Relaxed crystal structures

KCaP3O9 (P-6c2), relaxed in r2SCAN:
{"group": "P-6c2", "cell": {"a": 6.813, "c": 10.429}, "sites": [["K", "2a", 0, 0, 0], ["Ca", "2c", "1/3", "2/3", 0], ["P", "6k", 0.4352, 0.0641, 0.25], ["O", "6k", 0.4402, 0.3016, 0.25], ["O", "12l", 0.0541, 0.3845, 0.1275]]}

KMgP3O9 (P-6c2), relaxed in r2SCAN:
{"group": "P-6c2", "cell": {"a": 6.623, "c": 9.822}, "sites": [["K", "2a", 0, 0, 0], ["Mg", "2c", "1/3", "2/3", 0], ["P", "6k", 0.4416, 0.049, 0.25], ["O", "6k", 0.4275, 0.2839, 0.25], ["O", "12l", 0.0741, 0.4115, 0.12]]}

KNa2P3O9 (P-1), relaxed in r2SCAN:
{"group": "P-1", "cell": {"a": 6.728, "b": 6.878, "c": 9.449, "alpha": 86.91, "beta": 70.04, "gamma": 75.55}, "sites": [["K", "2i", 0.1588, 0.4648, 0.1628], ["Na", "2i", 0.2274, 0.9273, 0.8294], ["Na", "2i", 0.2851, 0.2166, 0.4869], ["P", "2i", 0.237, 0.7448, 0.4763], ["P", "2i", 0.2931, 0.9547, 0.1942], ["P", "2i", 0.3746, 0.3877, 0.7811], ["O", "2i", 0.0623, 0.6496, 0.5671], ["O", "2i", 0.1492, 0.8723, 0.3503], ["O", "2i", 0.1576, 0.0042, 0.0963], ["O", "2i", 0.248, 0.2659, 0.7386], ["O", "2i", 0.2583, 0.5785, 0.8697], ["O", "2i", 0.3326, 0.867, 0.548], ["O", "2i", 0.3943, 0.1067, 0.2294], ["O", "2i", 0.4317, 0.5682, 0.3662], ["O", "2i", 0.479, 0.7483, 0.1264]]}
